Relaxed structures from a DFT study of GeH4 adsorbed on TiN(111), with a full layer of NH in the places of the next N

They can include metastable forms and reference structures, such as a clean host or a free molecule. Learned potentials proposed many of the starting structures, and made any amorphous part.

A slab (GeH16N48O12Ti48), relaxed in r2SCAN+rVV10 with the first 48 atoms held:
125
Lattice="10.3475 0 0 -5.1737 8.9612 0 0 0 27" pbc="T T F"
O 1.725 0 5
O 6.898 0 5
O -0.862 1.494 5
O 4.311 1.494 5
O 1.725 2.987 5
O 6.898 2.987 5
O -0.862 4.481 5
O 4.311 4.481 5
O -3.449 5.974 5
O 1.725 5.974 5
O -0.862 7.468 5
O 4.311 7.468 5
Ti 3.449 0 5.95
Ti 8.623 0 5.95
Ti 0.862 1.494 5.95
Ti 6.036 1.494 5.95
Ti -1.725 2.987 5.95
Ti 3.449 2.987 5.95
Ti 0.862 4.481 5.95
Ti 6.036 4.481 5.95
Ti -1.725 5.974 5.95
Ti 3.449 5.974 5.95
Ti -4.311 7.468 5.95
Ti 0.862 7.468 5.95
N 0 0 7.17
N 5.174 0 7.17
N 2.587 1.494 7.17
N 7.761 1.494 7.17
N 0 2.987 7.17
N 5.174 2.987 7.17
N -2.587 4.481 7.17
N 2.587 4.481 7.17
N 0 5.974 7.17
N 5.174 5.974 7.17
N -2.587 7.468 7.17
N 2.587 7.468 7.17
Ti 1.725 0 8.389
Ti 6.898 0 8.389
Ti -0.862 1.494 8.389
Ti 4.311 1.494 8.389
Ti 1.725 2.987 8.389
Ti 6.898 2.987 8.389
Ti -0.862 4.481 8.389
Ti 4.311 4.481 8.389
Ti -3.449 5.974 8.389
Ti 1.725 5.974 8.389
Ti -0.862 7.468 8.389
Ti 4.311 7.468 8.389
N 3.449 0 9.611
N 8.623 0 9.611
N 0.863 1.494 9.611
N 6.036 1.494 9.611
N -1.725 2.987 9.611
N 3.449 2.988 9.611
N 0.863 4.481 9.611
N 6.036 4.481 9.611
N -1.725 5.974 9.611
N 3.449 5.974 9.611
N -4.311 7.468 9.611
N 0.863 7.468 9.611
Ti 0.001 0.002 10.834
Ti 5.174 0 10.834
Ti 2.587 1.494 10.835
Ti 7.762 1.494 10.834
Ti 0 2.988 10.834
Ti 5.174 2.988 10.837
Ti -2.586 4.481 10.835
Ti 2.588 4.481 10.837
Ti 0 5.975 10.834
Ti 5.174 5.975 10.837
Ti -2.586 7.469 10.834
Ti 2.587 7.469 10.835
N 1.725 0.001 12.051
N 6.899 0 12.051
N -0.862 1.494 12.052
N 4.311 1.494 12.051
N 1.725 2.987 12.051
N 6.899 2.988 12.051
N -0.863 4.481 12.051
N 4.312 4.481 12.054
N -3.448 5.974 12.051
N 1.725 5.975 12.051
N -0.862 7.468 12.052
N 4.311 7.468 12.051
Ti 3.453 0.005 13.285
Ti 8.626 0.003 13.285
Ti 0.865 1.499 13.285
Ti 6.04 1.494 13.28
Ti -1.724 2.99 13.285
Ti 3.452 2.992 13.288
Ti 0.861 4.484 13.28
Ti 6.037 4.484 13.288
Ti -1.724 5.978 13.285
Ti 3.452 5.977 13.288
Ti -4.308 7.474 13.28
Ti 0.865 7.47 13.285
N 0.001 0.001 14.356
N 5.175 0.001 14.356
N 2.588 1.495 14.358
N 7.761 1.494 14.356
N 0 2.989 14.356
N 5.176 2.986 14.353
N -2.587 4.481 14.358
N 2.585 4.481 14.353
N 0 5.974 14.356
N 5.176 5.978 14.353
N -2.587 7.469 14.356
N 2.588 7.468 14.358
H 2.582 1.486 15.372
H 7.755 1.483 15.37
H 5.19 2.941 15.366
H -0.007 2.98 15.37
H 2.541 4.471 15.366
H 7.755 4.472 15.372
H -0.006 5.964 15.37
H 5.189 6.001 15.366
H -2.592 7.461 15.37
H 2.582 7.458 15.372
H -0.003 8.952 15.37
H 5.17 8.953 15.37
H 3.605 3.226 17.291
H 5.755 4.471 17.284
H 3.602 5.711 17.283
Ge 4.322 4.471 17.796
H 4.324 4.476 19.318

A slab (GeH16N48O12Ti48), relaxed in r2SCAN+rVV10 with the first 48 atoms held:
125
Lattice="10.3475 0 0 -5.1737 8.9612 0 0 0 27" pbc="T T F"
O 1.725 0 5
O 6.898 0 5
O -0.862 1.494 5
O 4.311 1.494 5
O 1.725 2.987 5
O 6.898 2.987 5
O -0.862 4.481 5
O 4.311 4.481 5
O -3.449 5.974 5
O 1.725 5.974 5
O -0.862 7.468 5
O 4.311 7.468 5
Ti 3.449 0 5.95
Ti 8.623 0 5.95
Ti 0.862 1.494 5.95
Ti 6.036 1.494 5.95
Ti -1.725 2.987 5.95
Ti 3.449 2.987 5.95
Ti 0.862 4.481 5.95
Ti 6.036 4.481 5.95
Ti -1.725 5.974 5.95
Ti 3.449 5.974 5.95
Ti -4.311 7.468 5.95
Ti 0.862 7.468 5.95
N 0 0 7.17
N 5.174 0 7.17
N 2.587 1.494 7.17
N 7.761 1.494 7.17
N 0 2.987 7.17
N 5.174 2.987 7.17
N -2.587 4.481 7.17
N 2.587 4.481 7.17
N 0 5.974 7.17
N 5.174 5.974 7.17
N -2.587 7.468 7.17
N 2.587 7.468 7.17
Ti 1.725 0 8.389
Ti 6.898 0 8.389
Ti -0.862 1.494 8.389
Ti 4.311 1.494 8.389
Ti 1.725 2.987 8.389
Ti 6.898 2.987 8.389
Ti -0.862 4.481 8.389
Ti 4.311 4.481 8.389
Ti -3.449 5.974 8.389
Ti 1.725 5.974 8.389
Ti -0.862 7.468 8.389
Ti 4.311 7.468 8.389
N 3.45 0 9.611
N 8.623 0 9.61
N 0.863 1.494 9.611
N 6.036 1.494 9.611
N -1.725 2.987 9.611
N 3.449 2.988 9.611
N 0.863 4.481 9.611
N 6.036 4.481 9.611
N -1.724 5.974 9.611
N 3.449 5.974 9.611
N -4.311 7.468 9.611
N 0.862 7.468 9.611
Ti 0 0.001 10.834
Ti 5.175 0 10.835
Ti 2.587 1.494 10.835
Ti 7.762 1.494 10.834
Ti -0.001 2.988 10.835
Ti 5.174 2.988 10.836
Ti -2.586 4.482 10.836
Ti 2.588 4.481 10.837
Ti 0.001 5.975 10.835
Ti 5.174 5.974 10.836
Ti -2.586 7.469 10.835
Ti 2.587 7.469 10.835
N 1.725 0.001 12.051
N 6.899 0 12.051
N -0.862 1.494 12.051
N 4.312 1.494 12.051
N 1.725 2.987 12.051
N 6.899 2.988 12.051
N -0.863 4.481 12.052
N 4.312 4.481 12.054
N -3.448 5.974 12.052
N 1.725 5.975 12.052
N -0.862 7.468 12.052
N 4.311 7.468 12.051
Ti 3.453 0.005 13.285
Ti 8.626 0.003 13.284
Ti 0.866 1.498 13.284
Ti 6.04 1.495 13.28
Ti -1.723 2.99 13.285
Ti 3.452 2.991 13.286
Ti 0.862 4.485 13.284
Ti 6.037 4.485 13.289
Ti -1.723 5.978 13.286
Ti 3.45 5.978 13.286
Ti -4.308 7.474 13.28
Ti 0.865 7.47 13.285
N 0.001 0.001 14.356
N 5.175 0.002 14.356
N 2.588 1.495 14.358
N 7.761 1.494 14.356
N 0 2.988 14.356
N 5.176 2.986 14.353
N -2.587 4.482 14.358
N 2.586 4.481 14.354
N 0 5.975 14.357
N 5.175 5.979 14.351
N -2.587 7.469 14.356
N 2.588 7.468 14.357
H 2.585 1.486 15.372
H 7.755 1.482 15.37
H 5.181 2.932 15.365
H -0.005 2.978 15.37
H 2.568 4.47 15.368
H 7.754 4.467 15.372
H -0.004 5.965 15.371
H 5.179 6.001 15.364
H -2.593 7.462 15.37
H 2.583 7.46 15.372
H -0.003 8.952 15.371
H 5.17 8.954 15.37
H 6.056 4.905 17.286
H 3.608 5.327 17.305
H 4.47 3.007 17.53
Ge 4.724 4.467 17.878
H 4.764 4.623 19.391

A slab (GeH16N48O12Ti48), relaxed in rev-vdW-DF2 with the first 48 atoms held:
125
Lattice="10.362 0 0 -5.181 8.9737 0 0 0 27.0378" pbc="T T F"
O 1.727 0 5.007
O 6.908 0 5.007
O -0.863 1.496 5.007
O 4.317 1.496 5.007
O 1.727 2.991 5.007
O 6.908 2.991 5.007
O -0.863 4.487 5.007
O 4.317 4.487 5.007
O -3.454 5.982 5.007
O 1.727 5.982 5.007
O -0.863 7.479 5.007
O 4.317 7.479 5.007
Ti 3.454 0 5.958
Ti 8.635 0 5.958
Ti 0.863 1.496 5.958
Ti 6.045 1.496 5.958
Ti -1.727 2.991 5.958
Ti 3.454 2.991 5.958
Ti 0.863 4.487 5.958
Ti 6.045 4.487 5.958
Ti -1.727 5.982 5.958
Ti 3.454 5.982 5.958
Ti -4.317 7.479 5.958
Ti 0.863 7.479 5.958
N 0 0 7.18
N 5.181 0 7.18
N 2.591 1.496 7.18
N 7.772 1.496 7.18
N 0 2.991 7.18
N 5.181 2.991 7.18
N -2.591 4.487 7.18
N 2.591 4.487 7.18
N 0 5.982 7.18
N 5.181 5.982 7.18
N -2.591 7.479 7.18
N 2.591 7.479 7.18
Ti 1.727 0 8.401
Ti 6.908 0 8.401
Ti -0.863 1.496 8.401
Ti 4.317 1.496 8.401
Ti 1.727 2.991 8.401
Ti 6.908 2.991 8.401
Ti -0.863 4.487 8.401
Ti 4.317 4.487 8.401
Ti -3.454 5.982 8.401
Ti 1.727 5.982 8.401
Ti -0.863 7.479 8.401
Ti 4.317 7.479 8.401
N 3.454 0.001 9.624
N 8.635 0.001 9.624
N 0.864 1.496 9.624
N 6.045 1.496 9.624
N -1.727 2.992 9.624
N 3.454 2.992 9.624
N 0.864 4.488 9.624
N 6.045 4.487 9.624
N -1.727 5.983 9.624
N 3.454 5.983 9.624
N -4.317 7.479 9.624
N 0.864 7.479 9.624
Ti 0.002 0.002 10.851
Ti 5.182 0.002 10.852
Ti 2.591 1.497 10.85
Ti 7.772 1.497 10.852
Ti 0.001 2.993 10.85
Ti 5.181 2.994 10.851
Ti -2.59 4.489 10.85
Ti 2.592 4.488 10.85
Ti 0 5.983 10.851
Ti 5.182 5.984 10.85
Ti -2.591 7.479 10.85
Ti 2.591 7.48 10.852
N 1.727 0.001 12.067
N 6.908 0.001 12.07
N -0.863 1.496 12.067
N 4.318 1.497 12.067
N 1.727 2.992 12.068
N 6.908 2.992 12.067
N -0.863 4.488 12.067
N 4.318 4.487 12.067
N -3.454 5.983 12.068
N 1.727 5.983 12.067
N -0.863 7.478 12.067
N 4.318 7.479 12.067
Ti 3.452 0.003 13.296
Ti 8.636 0.003 13.303
Ti 0.863 1.499 13.3
Ti 6.047 1.498 13.303
Ti -1.724 2.997 13.296
Ti 3.456 2.993 13.3
Ti 0.866 4.491 13.3
Ti 6.047 4.489 13.3
Ti -1.725 5.987 13.3
Ti 3.457 5.983 13.296
Ti -4.317 7.481 13.3
Ti 0.866 7.482 13.303
N -0.001 0.001 14.384
N 5.179 0.001 14.379
N 2.591 1.496 14.382
N 7.773 1.498 14.379
N 0 2.993 14.382
N 5.182 2.991 14.384
N -2.59 4.487 14.382
N 2.592 4.488 14.382
N 0.001 5.984 14.384
N 5.181 5.983 14.382
N -2.59 7.48 14.382
N 2.592 7.477 14.379
H 2.584 1.487 15.406
H 7.787 1.522 15.401
H -0.004 2.987 15.406
H 5.177 2.983 15.408
H 2.589 4.479 15.406
H 7.77 4.482 15.406
H -0.004 5.977 15.408
H 5.177 5.973 15.406
H 2.606 7.438 15.401
H -2.597 7.473 15.406
H -0.043 8.967 15.401
H 5.176 8.967 15.408
H 6.189 1.257 17.403
H 1 7.724 17.4
H 3.175 8.97 17.404
Ge 6.908 0.001 17.919
H 1.725 8.972 19.454

A slab (GeH16N48O12Ti48), relaxed in vdW-DF2 with the first 48 atoms held:
125
Lattice="10.6041 0 0 -5.3021 9.1834 0 0 0 27.6696" pbc="T T F"
O 1.768 0 5.124
O 7.069 0 5.124
O -0.883 1.531 5.124
O 4.418 1.531 5.124
O 1.768 3.061 5.124
O 7.069 3.061 5.124
O -0.883 4.592 5.124
O 4.418 4.592 5.124
O -3.535 6.122 5.124
O 1.768 6.122 5.124
O -0.883 7.653 5.124
O 4.418 7.653 5.124
Ti 3.534 0 6.098
Ti 8.837 0 6.098
Ti 0.883 1.531 6.098
Ti 6.186 1.531 6.098
Ti -1.768 3.061 6.098
Ti 3.534 3.061 6.098
Ti 0.883 4.592 6.098
Ti 6.186 4.592 6.098
Ti -1.768 6.122 6.098
Ti 3.534 6.122 6.098
Ti -4.418 7.653 6.098
Ti 0.883 7.653 6.098
N 0 0 7.348
N 5.302 0 7.348
N 2.651 1.531 7.348
N 7.953 1.531 7.348
N 0 3.061 7.348
N 5.302 3.061 7.348
N -2.651 4.592 7.348
N 2.651 4.592 7.348
N 0 6.122 7.348
N 5.302 6.122 7.348
N -2.651 7.653 7.348
N 2.651 7.653 7.348
Ti 1.768 0 8.597
Ti 7.069 0 8.597
Ti -0.883 1.531 8.597
Ti 4.418 1.531 8.597
Ti 1.768 3.061 8.597
Ti 7.069 3.061 8.597
Ti -0.883 4.592 8.597
Ti 4.418 4.592 8.597
Ti -3.535 6.122 8.597
Ti 1.768 6.122 8.597
Ti -0.883 7.653 8.597
Ti 4.418 7.653 8.597
N 3.535 0 9.848
N 8.837 0.001 9.848
N 0.884 1.531 9.848
N 6.186 1.531 9.848
N -1.767 3.062 9.848
N 3.535 3.062 9.848
N 0.884 4.592 9.847
N 6.186 4.592 9.848
N -1.767 6.123 9.847
N 3.535 6.123 9.848
N -4.418 7.653 9.847
N 0.884 7.653 9.848
Ti 0.002 0.001 11.103
Ti 5.303 0.002 11.104
Ti 2.651 1.532 11.102
Ti 7.954 1.532 11.104
Ti 0.001 3.063 11.102
Ti 5.302 3.064 11.103
Ti -2.65 4.594 11.102
Ti 2.652 4.592 11.102
Ti 0 6.123 11.103
Ti 5.303 6.123 11.102
Ti -2.651 7.654 11.102
Ti 2.651 7.654 11.104
N 1.767 0 12.346
N 7.069 0 12.348
N -0.883 1.531 12.346
N 4.418 1.532 12.345
N 1.767 3.061 12.347
N 7.069 3.062 12.345
N -0.883 4.593 12.346
N 4.419 4.591 12.346
N -3.535 6.122 12.347
N 1.767 6.122 12.345
N -0.884 7.652 12.345
N 4.419 7.653 12.345
Ti 3.533 0.003 13.61
Ti 8.838 0.003 13.617
Ti 0.883 1.534 13.616
Ti 6.188 1.533 13.617
Ti -1.764 3.067 13.61
Ti 3.537 3.062 13.616
Ti 0.887 4.596 13.616
Ti 6.189 4.593 13.616
Ti -1.765 6.127 13.616
Ti 3.538 6.122 13.61
Ti -4.419 7.655 13.616
Ti 0.886 7.657 13.617
N 5.3 0 14.691
N 10.603 0 14.697
N 2.651 1.53 14.695
N 7.954 1.533 14.691
N 0 3.062 14.695
N 5.303 3.06 14.697
N -2.65 4.592 14.695
N 2.652 4.592 14.695
N 0.001 6.124 14.697
N 5.302 6.122 14.695
N -2.651 7.654 14.695
N 2.652 7.651 14.691
H 2.647 1.524 15.714
H 7.967 1.555 15.71
H -0.004 3.059 15.714
H 5.302 3.053 15.717
H 2.651 4.587 15.714
H 7.953 4.588 15.714
H 0 6.122 15.717
H 5.298 6.116 15.714
H 2.666 7.619 15.709
H -2.655 7.651 15.714
H -0.037 9.179 15.709
H 5.295 9.179 15.717
H 6.352 1.256 17.793
H 1.016 7.927 17.788
H 3.209 9.154 17.791
Ge 1.758 9.173 18.308
H 1.757 9.17 19.847
